Relaxed point defects in SrCa4O5 (C2/m)

Each is one defect in a periodic cell, named by the atoms that it adds and removes. Nearby atoms may have rearranged, and its site needn't be the most stable one. Unless it was free, the lattice is the bulk crystal's, which may come from another functional.

One O vacancy (Ca32O39Sr8, charge +2), loosely relaxed in r2SCAN:
79
Lattice="4.1601 -6.8807 -7.3565 -4.1601 -6.8807 7.3565 -11.4283 0 0.0003" pbc="T T T"
O -3.197 -6.882 -6.571
Ca 0.961 -6.882 -6.051
O -0.466 -8.569 -5.086
O -6.277 -6.881 -5.065
O -0.466 -5.195 -5.085
Ca -7.668 -8.744 -4.43
Ca -2.08 -6.881 -4.383
Ca -7.668 -5.019 -4.43
O 2.08 -10.272 -3.683
O -3.635 -8.612 -3.682
O -3.634 -5.152 -3.681
O 2.079 -3.494 -3.682
Ca -5.161 -10.34 -2.96
Ca -5.19 -6.882 -2.982
Ca -5.162 -3.427 -2.96
Ca 0.4 -8.744 -2.935
Ca 0.398 -5.02 -2.935
O -1.061 -10.335 -2.268
O -6.805 -8.566 -2.279
O -0.991 -6.882 -2.3
O -6.804 -5.195 -2.278
O -1.061 -3.428 -2.268
Ca -2.6 -12.039 -1.53
Ca -8.322 -10.315 -1.512
Ca -2.629 -8.599 -1.491
Ca -2.628 -5.165 -1.491
Ca -8.321 -3.448 -1.513
Ca -2.6 -1.725 -1.532
Ca -8.231 -6.882 -1.313
O -9.793 -8.572 -0.869
O -9.793 -5.19 -0.868
O -9.788 -12.034 -0.787
O -4.066 -10.333 -0.798
O -4.073 -6.881 -0.793
O -4.066 -3.43 -0.798
O -9.787 -1.73 -0.787
Sr -5.743 -12.026 -0.015
Sr 0 -10.322 -0.004
Sr -5.687 -8.619 0.008
Sr -0.004 -6.882 -0.011
Sr -5.687 -5.144 0.008
Sr -0.002 -3.44 -0.004
Sr -5.743 -1.738 -0.015
Sr -11.426 -0.002 0.003
O -7.364 -10.31 0.79
O -1.642 -8.611 0.78
O -7.36 -6.882 0.786
O -1.642 -5.153 0.78
O -7.365 -3.453 0.79
O -1.637 -12.072 0.859
O -1.637 -1.691 0.865
Ca -8.801 -12.045 1.485
Ca -3.108 -10.33 1.504
Ca -8.829 -8.605 1.525
Ca -3.11 -6.882 1.486
Ca -8.83 -5.159 1.524
Ca -3.109 -3.434 1.504
Ca -8.801 -1.718 1.484
O -10.369 -10.308 2.26
O -4.668 -8.606 2.27
O -10.38 -6.882 2.261
O -4.668 -5.158 2.271
O -10.369 -3.455 2.26
Ca -6.269 -10.305 2.951
Ca -11.964 -8.571 2.969
Ca -6.236 -6.881 2.968
Ca -11.965 -5.192 2.97
Ca -6.269 -3.457 2.951
O -7.794 -8.603 3.676
O -2.081 -6.882 3.674
O -7.795 -5.16 3.675
Ca -3.626 -8.572 4.38
Ca -9.355 -6.882 4.379
Ca -3.625 -5.193 4.38
O -10.921 -8.606 5.078
O -5.211 -6.882 5.088
O -10.921 -5.157 5.079
Ca -12.481 -6.882 5.861
O -8.23 -6.882 6.562

One O vacancy (Ca32O39Sr8, charge +1, atomic moments summing to 0.2 μB), relaxed in r2SCAN:
79
Lattice="4.1601 -6.8807 -7.3565 -4.1601 -6.8807 7.3565 -11.4283 0 0.0003" pbc="T T T"
O -3.199 -6.882 -6.573
Ca 0.991 -6.882 -5.984
O -0.491 -8.59 -5.09
O -6.244 -6.882 -5.081
O -0.491 -5.174 -5.09
Ca -7.719 -8.69 -4.415
Ca -2.083 -6.881 -4.385
Ca -7.719 -5.074 -4.414
O 2.079 -10.302 -3.682
O -3.635 -8.605 -3.682
O -3.635 -5.158 -3.682
O 2.08 -3.462 -3.682
Ca -5.172 -10.33 -2.968
Ca -5.187 -6.882 -2.979
Ca -5.172 -3.435 -2.968
Ca 0.45 -8.69 -2.95
Ca 0.449 -5.074 -2.95
O -1.052 -10.326 -2.27
O -6.779 -8.59 -2.274
O -1.026 -6.882 -2.283
O -6.779 -5.174 -2.274
O -1.051 -3.437 -2.27
Ca -2.6 -12.039 -1.516
Ca -8.319 -10.32 -1.507
Ca -2.615 -8.599 -1.497
Ca -2.615 -5.165 -1.497
Ca -8.319 -3.445 -1.507
Ca -2.6 -1.725 -1.517
Ca -8.261 -6.882 -1.38
O -9.785 -12.039 -0.791
O -4.068 -10.327 -0.797
O -9.786 -8.59 -0.82
O -4.07 -6.882 -0.791
O -9.787 -5.174 -0.821
O -4.068 -3.437 -0.797
O -9.785 -1.725 -0.791
Sr -5.729 -12.034 -0.01
Sr -0.001 -10.322 -0.004
Sr -5.701 -8.61 0.002
Sr -0.004 -6.882 -0.007
Sr -5.701 -5.153 0.002
Sr -0.001 -3.441 -0.004
Sr -5.729 -1.73 -0.01
Sr -11.426 -0.001 0
O -1.644 -12.054 0.812
O -7.362 -10.317 0.789
O -1.645 -8.605 0.784
O -7.362 -6.882 0.781
O -1.645 -5.158 0.784
O -7.362 -3.446 0.789
O -1.643 -1.709 0.814
Ca -8.815 -12.045 1.489
Ca -3.111 -10.325 1.499
Ca -8.83 -8.605 1.509
Ca -3.113 -6.881 1.491
Ca -8.83 -5.158 1.51
Ca -3.111 -3.438 1.499
Ca -8.815 -1.718 1.489
O -10.378 -10.318 2.262
O -4.669 -8.603 2.266
O -10.382 -6.882 2.261
O -4.67 -5.16 2.266
O -10.378 -3.445 2.262
Ca -6.259 -10.314 2.96
Ca -11.963 -8.584 2.972
Ca -6.24 -6.881 2.972
Ca -11.963 -5.179 2.972
Ca -6.258 -3.448 2.96
O -7.795 -8.602 3.675
O -2.081 -6.882 3.674
O -7.795 -5.161 3.674
Ca -3.628 -8.585 4.376
Ca -9.351 -6.882 4.377
Ca -3.627 -5.179 4.376
O -10.92 -8.603 5.083
O -5.208 -6.882 5.088
O -10.921 -5.16 5.082
Ca -12.477 -6.882 5.857
O -8.228 -6.882 6.568

One Ca vacancy (Ca31O40Sr8, charge -2), loosely relaxed in r2SCAN:
79
Lattice="4.1601 -6.8807 -7.3565 -4.1601 -6.8807 7.3565 -11.4283 0 0.0003" pbc="T T T"
O -3.196 -6.881 -6.546
Ca 1.042 -6.88 -5.858
O -6.306 -6.882 -5.23
O -0.483 -8.602 -5.103
O -0.486 -5.161 -5.102
Ca -7.736 -8.557 -4.345
Ca -2.164 -6.882 -4.345
Ca -7.738 -5.206 -4.347
O -3.508 -8.738 -3.726
O -9.344 -6.883 -3.672
O -3.506 -5.025 -3.728
Ca -5.185 -10.243 -2.97
Ca 0.528 -8.608 -2.98
Ca 0.531 -5.155 -2.981
Ca -5.181 -3.521 -2.971
O -1.029 -10.339 -2.26
O -1.052 -6.879 -2.274
O -1.029 -3.425 -2.261
O -6.904 -8.75 -2.214
O -6.903 -5.009 -2.216
Ca -2.617 -12.034 -1.519
Ca -8.337 -10.343 -1.476
Ca -2.645 -8.568 -1.545
Ca -8.276 -6.882 -1.523
Ca -2.648 -5.192 -1.545
Ca -8.34 -3.419 -1.475
Ca -2.616 -1.731 -1.52
O -9.808 -12.059 -0.801
O -4.076 -10.314 -0.802
O -9.812 -8.596 -0.779
O -9.813 -5.166 -0.779
O -4.078 -3.447 -0.801
O -9.809 -1.703 -0.803
O -3.927 -6.881 -0.593
Sr -5.692 -8.546 -0.102
Sr -5.69 -5.217 -0.102
Sr -5.728 -12.028 0.006
Sr -11.431 -10.337 0.012
Sr -0.012 -6.882 0
Sr -11.431 -3.423 0.011
Sr -5.729 -1.735 0.006
O -1.673 -12.037 0.759
O -7.355 -10.31 0.78
O -1.605 -8.624 0.821
O -7.362 -6.881 0.767
O -1.603 -5.139 0.822
O -7.355 -3.452 0.78
O -1.675 -1.725 0.759
Ca -3.104 -10.318 1.493
Ca -8.818 -8.611 1.49
Ca -3.089 -6.88 1.514
Ca -8.817 -5.15 1.49
Ca -3.104 -3.446 1.492
Ca -8.843 -12.093 1.598
Ca -8.842 -1.668 1.599
O -4.662 -8.593 2.247
O -4.662 -5.168 2.248
O -10.372 -10.334 2.279
O -10.38 -6.881 2.264
O -10.37 -3.428 2.277
Ca -6.227 -10.292 2.947
Ca -6.244 -6.88 2.939
Ca -6.226 -3.468 2.946
Ca -11.952 -8.615 2.989
Ca -11.953 -5.145 2.99
O -2.104 -10.309 3.666
O -7.8 -8.582 3.667
O -13.493 -6.881 3.706
O -7.801 -5.178 3.668
O -2.107 -3.452 3.667
Ca -3.632 -8.602 4.373
Ca -9.351 -6.881 4.382
Ca -3.632 -5.162 4.372
O -5.235 -6.881 5.048
O -10.921 -8.576 5.098
O -10.921 -5.188 5.099
Ca -12.486 -6.882 5.876
O -8.24 -6.882 6.566
Sr -4.192 -6.881 7.322

One Ca vacancy (Ca31O40Sr8, charge -1, atomic moments summing to 0.9 μB), relaxed in r2SCAN:
79
Lattice="4.1601 -6.8807 -7.3565 -4.1601 -6.8807 7.3565 -11.4283 0 0.0003" pbc="T T T"
O -3.208 -6.88 -6.544
Ca 1.038 -6.882 -5.859
O -6.304 -6.881 -5.223
O -0.485 -8.602 -5.1
O -0.486 -5.159 -5.1
Ca -2.149 -6.884 -4.356
Ca -7.77 -8.58 -4.345
Ca -7.769 -5.178 -4.341
O -3.512 -8.735 -3.73
O -9.344 -6.881 -3.675
O -3.513 -5.024 -3.73
Ca -5.179 -10.263 -2.978
Ca 0.529 -8.609 -2.978
Ca 0.527 -5.155 -2.976
Ca -5.189 -3.499 -2.972
O -1.033 -10.341 -2.264
O -1.055 -6.882 -2.277
O -1.035 -3.422 -2.266
O -6.901 -8.753 -2.22
O -6.901 -5.014 -2.218
Ca -2.618 -12.033 -1.513
Ca -8.348 -10.348 -1.476
Ca -2.63 -8.579 -1.546
Ca -8.29 -6.878 -1.523
Ca -2.628 -5.185 -1.542
Ca -8.344 -3.415 -1.476
Ca -2.62 -1.73 -1.512
O -9.806 -12.064 -0.791
O -4.076 -10.312 -0.805
O -9.804 -8.597 -0.779
O -9.806 -5.166 -0.78
O -4.075 -3.452 -0.805
O -9.81 -1.697 -0.793
O -3.926 -6.88 -0.598
Sr -5.691 -8.555 -0.089
Sr -5.695 -5.205 -0.09
Sr -5.722 -12.034 0.008
Sr -0.006 -10.328 0.005
Sr -0.01 -6.88 -0.003
Sr -0.003 -3.436 0.004
Sr -5.723 -1.731 0.009
O -1.664 -12.039 0.768
O -7.353 -10.307 0.774
O -1.614 -8.619 0.822
O -7.356 -6.882 0.766
O -1.615 -5.141 0.822
O -7.355 -3.455 0.776
O -1.662 -1.725 0.766
Ca -3.108 -10.319 1.491
Ca -8.822 -8.606 1.492
Ca -3.083 -6.88 1.524
Ca -8.82 -5.155 1.491
Ca -3.111 -3.441 1.491
Ca -8.829 -12.066 1.582
Ca -8.824 -1.695 1.585
O -10.376 -10.337 2.276
O -4.663 -8.588 2.252
O -10.379 -6.881 2.262
O -4.66 -5.175 2.251
O -10.376 -3.423 2.276
Ca -6.218 -10.287 2.941
Ca -6.252 -6.878 2.938
Ca -6.22 -3.472 2.942
Ca -11.948 -8.608 2.989
Ca -11.946 -5.153 2.986
O -2.103 -10.306 3.666
O -7.793 -8.586 3.67
O -13.5 -6.879 3.707
O -7.795 -5.179 3.67
O -2.101 -3.457 3.667
Ca -3.628 -8.61 4.378
Ca -9.349 -6.882 4.38
Ca -3.631 -5.153 4.375
O -10.923 -8.577 5.1
O -5.224 -6.882 5.058
O -10.924 -5.181 5.099
Ca -12.476 -6.885 5.876
O -8.238 -6.881 6.565
Sr -4.205 -6.881 7.311

One interstitial O atom (Ca32O41Sr8, charge -2), loosely relaxed in r2SCAN:
81
Lattice="4.1601 -6.8807 -7.3565 -4.1601 -6.8807 7.3565 -11.4283 0 0.0003" pbc="T T T"
O -3.231 -6.869 -6.571
Ca 1.079 -6.823 -5.86
O -6.238 -6.867 -5.083
O -0.514 -5.062 -5.104
O -0.406 -8.111 -4.922
Ca -7.804 -8.587 -4.373
Ca -2.092 -6.83 -4.37
Ca -7.79 -5.144 -4.379
O -3.677 -8.581 -3.674
O -9.283 -6.843 -3.659
O -3.656 -5.162 -3.714
O -9.341 -10.321 -3.646
Ca -5.204 -10.321 -2.971
Ca 0.531 -8.558 -2.983
Ca -5.189 -6.86 -2.964
Ca 0.524 -5.166 -2.989
Ca -5.182 -3.441 -2.98
O -1.04 -10.32 -2.266
O -6.763 -8.602 -2.259
O -6.77 -5.156 -2.279
O -1.009 -3.441 -2.278
O -1.068 -6.861 -2.217
Ca -2.602 -12.045 -1.509
Ca -8.317 -10.321 -1.493
Ca -2.603 -8.596 -1.509
Ca -8.303 -6.857 -1.49
Ca -2.601 -5.156 -1.509
Ca -8.334 -3.441 -1.502
Ca -2.601 -1.726 -1.51
O -3.983 -3.441 -1.073
O -9.766 -12.049 -0.781
O -4.084 -10.321 -0.81
O -9.767 -8.592 -0.78
O -4.055 -6.903 -0.81
O -9.835 -5.191 -0.831
O -9.835 -1.69 -0.831
Sr -0.002 -13.754 0
Sr -5.712 -12.062 0.009
Sr -11.411 -10.321 -0.025
Sr -5.713 -8.579 0.009
Sr -0.003 -6.888 0
Sr -11.418 -3.44 -0.007
Sr -5.69 -5.143 0.051
Sr -5.689 -1.736 0.051
O -7.692 -3.44 0.663
O -1.618 -12.002 0.763
O -7.36 -10.321 0.77
O -1.617 -8.64 0.764
O -7.391 -6.891 0.786
O -1.616 -5.18 0.785
O -1.617 -1.701 0.785
O -5.118 -3.439 1.353
Ca -8.831 -12.038 1.492
Ca -3.118 -10.321 1.489
Ca -8.83 -8.603 1.491
Ca -3.081 -6.938 1.495
Ca -8.856 -5.168 1.49
Ca -3.054 -3.441 1.519
Ca -8.856 -1.711 1.49
O -10.383 -10.321 2.234
O -4.673 -8.7 2.253
O -10.397 -6.893 2.273
O -10.438 -3.44 2.295
O -4.567 -5.65 2.433
Ca -6.246 -10.32 2.976
Ca -11.95 -8.616 2.978
Ca -6.252 -6.931 2.987
Ca -11.964 -5.173 2.984
Ca -6.317 -3.439 3.026
O -7.818 -8.599 3.643
O -2.088 -10.321 3.651
O -13.444 -6.919 3.697
O -7.838 -5.18 3.682
Ca -3.636 -8.597 4.368
Ca -9.35 -6.901 4.393
Ca -3.631 -5.204 4.373
O -10.93 -8.605 5.079
O -5.23 -6.899 5.14
O -10.923 -5.158 5.098
Ca -12.463 -6.905 5.866
O -8.214 -6.857 6.547

One interstitial O atom (Ca32O41Sr8, charge -1, atomic moments summing to 0.9 μB), loosely relaxed in r2SCAN:
81
Lattice="4.1601 -6.8807 -7.3565 -4.1601 -6.8807 7.3565 -11.4283 0 0.0003" pbc="T T T"
O -3.228 -6.88 -6.579
Ca 1.088 -6.809 -5.885
O -0.487 -8.133 -5.067
O -6.234 -6.854 -5.091
O -0.508 -5.075 -5.097
Ca -7.785 -8.565 -4.381
Ca -2.126 -6.807 -4.376
Ca -7.79 -5.142 -4.377
O -3.71 -8.555 -3.657
O -9.319 -6.859 -3.683
O -3.66 -5.142 -3.698
Ca 0.492 -8.602 -3.061
Ca 0.53 -5.167 -2.993
Ca -5.179 -3.441 -2.959
Ca -5.254 -10.321 -2.948
Ca -5.204 -6.844 -2.948
O -1.089 -10.32 -2.273
O -6.769 -8.598 -2.263
O -1.064 -6.879 -2.259
O -1.027 -3.44 -2.273
O -6.763 -5.15 -2.247
Ca -2.619 -12.058 -1.488
Ca -8.334 -10.321 -1.515
Ca -2.62 -8.583 -1.488
Ca -8.308 -6.868 -1.498
Ca -2.593 -5.163 -1.52
Ca -8.307 -3.44 -1.486
Ca -2.593 -1.717 -1.521
O -4.002 -3.44 -0.936
O -9.781 -12.034 -0.821
O -4.092 -10.321 -0.808
O -9.781 -8.607 -0.82
O -4.072 -6.873 -0.799
O -9.804 -5.18 -0.816
O -9.805 -1.7 -0.816
Sr 0.014 -13.732 -0.03
Sr -5.719 -12.067 0.012
Sr 0.005 -10.321 -0.037
Sr -5.719 -8.574 0.012
Sr 0.015 -6.91 -0.031
Sr -11.375 -3.441 -0.035
Sr -5.673 -5.088 0.105
Sr -5.673 -1.79 0.104
O -7.554 -3.44 0.742
O -1.624 -12.005 0.758
O -7.364 -10.321 0.767
O -1.624 -8.637 0.758
O -7.388 -6.88 0.778
O -1.579 -5.209 0.755
O -1.58 -1.672 0.755
Ca -2.847 -3.442 1.422
Ca -8.836 -12.028 1.487
Ca -3.119 -10.321 1.491
Ca -8.835 -8.613 1.486
Ca -3.072 -6.952 1.471
Ca -8.861 -5.183 1.489
Ca -8.862 -1.697 1.489
O -4.907 -3.437 1.78
O -10.386 -10.321 2.246
O -4.668 -8.686 2.26
O -10.393 -6.906 2.265
O -4.646 -5.628 2.288
O -10.419 -3.44 2.279
Ca -6.241 -10.32 2.965
Ca -11.951 -8.618 2.98
Ca -6.285 -6.953 2.981
Ca -11.945 -5.196 2.976
Ca -6.508 -3.44 3.123
O -2.078 -10.321 3.667
O -7.821 -8.618 3.659
O -13.479 -6.902 3.673
O -7.87 -5.205 3.7
O -13.486 -3.44 3.652
Ca -3.669 -5.16 4.296
Ca -3.629 -8.596 4.363
Ca -9.364 -6.917 4.408
O -10.923 -8.612 5.109
O -5.224 -6.882 5.098
O -10.929 -5.163 5.094
Ca -12.468 -6.893 5.858
O -8.231 -6.888 6.558

One interstitial Sr atom (Ca32O40Sr9, charge +2), loosely relaxed in r2SCAN:
81
Lattice="4.1601 -6.8807 -7.3565 -4.1601 -6.8807 7.3565 -11.4283 0 0.0003" pbc="T T T"
Sr -7.283 -6.889 -7.288
O -3.195 -6.897 -6.566
Ca 1.051 -6.833 -5.882
O -0.502 -8.45 -5.12
O -6.225 -6.872 -5.081
O -0.499 -5.144 -5.089
Ca -7.77 -8.591 -4.365
Ca -2.098 -6.846 -4.403
Ca -7.776 -5.127 -4.385
O -3.716 -8.567 -3.671
O -9.293 -6.799 -3.682
O -3.631 -5.16 -3.694
O -9.34 -3.44 -3.678
O -9.208 -10.314 -3.638
Ca -5.197 -6.861 -2.968
Ca 0.539 -5.066 -2.996
Ca -5.179 -3.44 -2.994
Ca -5.308 -10.32 -2.911
Ca 0.681 -8.123 -2.749
O -1.047 -6.826 -2.254
O -6.75 -5.138 -2.254
O -1.039 -3.441 -2.264
O -1.219 -10.32 -2.16
O -6.776 -8.586 -2.246
Ca -2.593 -5.192 -1.587
Ca -2.594 -1.688 -1.587
Ca -2.647 -12.046 -1.471
Ca -8.307 -10.319 -1.455
Ca -2.648 -8.593 -1.47
Ca -8.232 -6.829 -1.45
Ca -8.289 -3.44 -1.506
O -9.772 -12.076 -0.775
O -4.107 -10.32 -0.787
O -9.774 -8.564 -0.775
O -4.073 -6.863 -0.785
O -9.779 -5.177 -0.804
O -4.051 -3.44 -0.84
O -9.779 -1.701 -0.805
Sr -5.718 -12.045 0.017
Sr -11.433 -10.321 0.011
Sr -5.717 -8.594 0.017
Sr -5.711 -5.158 -0.007
Sr -11.335 -3.44 -0.032
Sr -5.709 -1.722 -0.006
Sr -11.445 -6.87 0.065
O -1.642 -12.034 0.774
O -7.364 -10.32 0.789
O -1.641 -8.607 0.773
O -7.357 -6.864 0.79
O -1.604 -5.174 0.757
O -7.402 -3.439 0.794
O -1.604 -1.703 0.754
Ca -2.88 -3.436 1.037
Ca -8.823 -12.036 1.505
Ca -3.108 -10.32 1.475
Ca -8.824 -8.605 1.505
Ca -3.108 -6.928 1.474
Ca -8.891 -5.216 1.468
Ca -8.89 -1.663 1.468
O -4.667 -5.32 2.234
O -10.366 -10.32 2.251
O -4.66 -8.619 2.268
O -10.388 -6.886 2.275
O -10.375 -3.439 2.267
Ca -6.78 -3.439 2.948
Ca -6.248 -10.321 2.953
Ca -11.936 -8.631 2.972
Ca -6.261 -6.915 2.951
Ca -11.932 -5.167 2.989
Sr -4.155 -3.447 3.343
O -7.792 -8.601 3.662
O -13.454 -6.959 3.675
O -7.878 -5.192 3.685
Ca -3.621 -8.699 4.359
Ca -9.359 -6.9 4.387
Ca -3.485 -5.645 4.615
O -10.91 -8.622 5.103
O -5.211 -6.937 5.104
O -10.938 -5.173 5.11
Ca -12.39 -6.932 5.906
O -8.233 -6.896 6.571

One interstitial Sr atom (Ca32O40Sr9, charge +1, atomic moments summing to 0.5 μB), relaxed in r2SCAN:
81
Lattice="4.1601 -6.8807 -7.3565 -4.1601 -6.8807 7.3565 -11.4283 0 0.0003" pbc="T T T"
Sr -7.278 -6.878 -7.308
O -3.2 -6.9 -6.551
Ca 1.071 -6.808 -5.88
O -6.234 -6.86 -5.077
O -0.498 -5.106 -5.09
O -0.441 -8.261 -5
Ca -7.786 -8.585 -4.375
Ca -2.101 -6.822 -4.387
Ca -7.768 -5.123 -4.379
O -3.734 -8.549 -3.675
O -9.27 -6.783 -3.671
O -3.64 -5.153 -3.699
Ca 0.544 -5.065 -2.994
Ca -5.17 -3.44 -2.971
Ca -5.312 -10.32 -2.911
Ca -5.203 -6.846 -2.949
Ca 0.666 -8.133 -2.801
O -6.785 -8.591 -2.25
O -1.027 -3.439 -2.268
O -1.258 -10.316 -2.204
O -1.047 -6.818 -2.237
O -6.736 -5.128 -2.232
Ca -2.589 -5.193 -1.581
Ca -2.59 -1.687 -1.581
Ca -2.646 -12.046 -1.489
Ca -8.324 -10.321 -1.483
Ca -2.648 -8.593 -1.489
Ca -8.28 -3.441 -1.487
Ca -8.221 -6.818 -1.446
O -3.996 -3.441 -0.905
O -9.768 -12.078 -0.794
O -4.114 -10.32 -0.791
O -9.768 -8.563 -0.793
O -4.07 -6.862 -0.777
O -9.788 -5.186 -0.808
O -9.79 -1.695 -0.812
Sr -5.721 -12.057 0.017
Sr -0.004 -10.321 -0.034
Sr -5.721 -8.585 0.017
Sr -11.337 -3.44 -0.032
Sr -11.438 -6.882 0.051
Sr -5.671 -5.112 0.085
Sr -5.674 -1.767 0.083
O -1.598 -5.195 0.739
O -1.598 -1.687 0.744
O -1.63 -12.014 0.762
O -7.371 -10.321 0.778
O -1.628 -8.628 0.765
O -7.359 -6.859 0.803
O -7.516 -3.438 0.778
Ca -2.869 -3.442 1.036
Ca -8.83 -12.031 1.499
Ca -3.112 -10.321 1.472
Ca -8.829 -8.61 1.501
Ca -3.087 -6.954 1.476
Ca -8.904 -5.22 1.47
Ca -8.906 -1.659 1.471
O -10.369 -10.321 2.239
O -4.659 -8.654 2.265
O -10.391 -6.901 2.279
O -10.395 -3.44 2.277
O -4.592 -5.499 2.359
Ca -6.814 -3.439 2.934
Ca -6.245 -10.32 2.952
Ca -11.928 -8.638 2.977
Ca -6.259 -6.937 2.97
Ca -11.944 -5.175 2.982
Sr -4.22 -3.436 3.25
O -13.492 -10.321 3.676
O -7.799 -8.607 3.657
O -13.429 -6.979 3.686
O -7.892 -5.21 3.682
O -13.399 -3.443 3.66
Ca -3.614 -8.696 4.363
Ca -9.363 -6.916 4.407
Ca -3.494 -5.627 4.546
O -10.896 -8.634 5.125
O -5.208 -6.94 5.119
O -10.944 -5.171 5.106
Ca -12.383 -6.942 5.909
O -8.228 -6.898 6.579

One interstitial Ca atom (Ca33O40Sr8, charge +2), loosely relaxed in r2SCAN:
81
Lattice="4.1601 -6.8807 -7.3565 -4.1601 -6.8807 7.3565 -11.4283 0 0.0003" pbc="T T T"
Sr -7.281 -6.893 -7.298
O -3.187 -6.899 -6.561
Ca 1.053 -6.843 -5.879
O -0.489 -8.544 -5.084
O -6.229 -6.877 -5.078
O -0.5 -5.16 -5.092
Ca -7.786 -8.592 -4.37
Ca -2.095 -6.858 -4.398
Ca -7.78 -5.134 -4.382
O -9.317 -10.315 -3.652
O -3.704 -8.577 -3.674
O -9.306 -6.814 -3.677
O -3.628 -5.166 -3.693
Ca -5.196 -6.867 -2.969
Ca 0.541 -5.079 -2.992
Ca -5.176 -3.44 -2.99
Ca -5.294 -10.321 -2.924
Ca 0.664 -8.188 -2.769
O -6.786 -8.597 -2.253
O -1.043 -6.838 -2.258
O -6.745 -5.142 -2.251
O -1.038 -3.44 -2.274
O -1.148 -10.322 -2.232
Ca -2.589 -5.189 -1.577
Ca -2.589 -1.691 -1.576
Ca -2.635 -12.048 -1.481
Ca -8.318 -10.32 -1.461
Ca -2.636 -8.593 -1.48
Ca -8.241 -6.832 -1.453
Ca -8.291 -3.44 -1.503
O -9.773 -12.078 -0.773
O -4.086 -10.321 -0.794
O -9.773 -8.563 -0.772
O -4.07 -6.865 -0.78
O -9.776 -5.173 -0.799
O -4.045 -3.44 -0.831
O -9.776 -1.706 -0.799
Sr -5.716 -12.042 0.009
Sr -11.428 -10.321 0.003
Sr -5.715 -8.599 0.009
Sr -5.707 -5.153 -0.001
Sr -11.351 -3.44 -0.033
Sr -5.707 -1.727 0
Sr -11.443 -6.866 0.058
O -1.643 -12.034 0.77
O -7.365 -10.321 0.784
O -1.642 -8.607 0.769
O -7.347 -6.861 0.795
O -1.614 -5.17 0.759
O -7.402 -3.44 0.796
O -1.613 -1.708 0.757
Ca -2.912 -3.438 1.097
Ca -8.822 -12.037 1.505
Ca -3.107 -10.32 1.475
Ca -8.822 -8.604 1.505
Ca -3.106 -6.917 1.477
Ca -8.887 -5.207 1.473
Ca -8.887 -1.672 1.473
O -10.37 -10.32 2.252
O -4.661 -8.6 2.265
O -10.392 -6.883 2.278
O -4.649 -5.22 2.272
O -10.397 -3.439 2.272
Ca -6.718 -3.44 2.942
Ca -6.248 -10.32 2.953
Ca -11.94 -8.625 2.975
Ca -6.257 -6.902 2.958
Ca -11.947 -5.167 2.986
Ca -4.16 -3.442 3.344
O -13.501 -10.321 3.675
O -7.788 -8.595 3.663
O -13.468 -6.945 3.679
O -7.865 -5.183 3.683
Ca -3.618 -8.684 4.364
Ca -9.357 -6.894 4.387
Ca -3.5 -5.574 4.59
O -10.906 -8.619 5.105
O -5.204 -6.924 5.099
O -10.947 -5.162 5.103
Ca -12.401 -6.928 5.903
O -8.231 -6.895 6.576

O in place of one Sr atom (Ca32O41Sr7, charge -2), loosely relaxed in r2SCAN:
80
Lattice="4.1601 -6.8807 -7.3565 -4.1601 -6.8807 7.3565 -11.4283 0 0.0003" pbc="T T T"
O -3.172 -6.9 -6.592
Ca 1.183 -6.945 -5.924
O -0.503 -8.616 -5.091
O -0.542 -5.14 -5.071
O -6.085 -6.935 -4.971
Ca -7.746 -8.558 -4.501
Ca -7.727 -5.254 -4.474
Ca -2.057 -6.891 -4.396
O -3.58 -8.629 -3.671
O -9.321 -6.889 -3.714
O -3.599 -5.173 -3.668
Ca -5.151 -10.33 -2.991
Ca 0.562 -8.633 -2.994
Ca -5.126 -6.903 -2.966
Ca 0.551 -5.161 -2.999
Ca -5.156 -3.468 -2.995
O -1.027 -10.36 -2.264
O -6.745 -8.598 -2.289
O -1.023 -6.903 -2.277
O -6.745 -5.195 -2.288
O -1.033 -3.444 -2.27
Ca -8.271 -10.315 -1.551
Ca -2.515 -12.128 -1.502
Ca -2.574 -8.643 -1.487
Ca -8.309 -6.901 -1.535
Ca -2.57 -5.162 -1.494
Ca -8.289 -3.468 -1.546
Ca -2.513 -1.694 -1.45
O -9.62 -11.964 -0.868
O -4.092 -10.308 -0.819
O -9.792 -8.632 -0.802
O -4.031 -6.898 -0.759
O -9.773 -5.179 -0.809
O -4.076 -3.473 -0.823
O -9.657 -1.819 -0.84
Sr -5.68 -12.055 -0.006
Sr -11.406 -10.497 -0.016
Sr -5.722 -8.609 -0.028
Sr -11.414 -6.895 -0.014
Sr -5.7 -5.176 -0.02
Sr -11.407 -3.329 -0.011
Sr -5.688 -1.737 -0.014
O -0.9 -12.777 0.626
O -7.378 -6.893 0.733
O -1.987 -11.773 0.811
O -7.331 -10.33 0.79
O -1.629 -8.606 0.792
O -1.616 -5.186 0.781
O -7.319 -3.469 0.792
O -1.75 -1.894 0.814
Ca -8.887 -12.128 1.412
Ca -8.861 -1.693 1.434
Ca -8.829 -8.639 1.467
Ca -3.099 -6.872 1.504
Ca -8.828 -5.16 1.47
Ca -3.116 -3.495 1.525
Ca -3.211 -10.184 1.582
O -10.379 -10.354 2.241
O -10.361 -3.453 2.245
O -4.688 -8.571 2.262
O -10.366 -6.902 2.25
O -4.666 -5.188 2.254
Ca -6.261 -6.897 2.935
Ca -6.273 -10.338 2.973
Ca -11.959 -8.628 2.966
Ca -11.946 -5.163 2.966
Ca -6.237 -3.457 2.967
O -7.811 -8.624 3.646
O -2.081 -10.321 3.666
O -13.499 -6.895 3.672
O -7.789 -5.17 3.66
O -13.493 -3.463 3.668
Ca -9.334 -6.901 4.367
Ca -3.641 -8.54 4.484
Ca -3.627 -5.244 4.465
O -5.265 -6.912 4.936
O -10.871 -8.629 5.061
O -10.861 -5.171 5.06
Ca -12.521 -6.898 5.88
O -8.19 -6.898 6.57
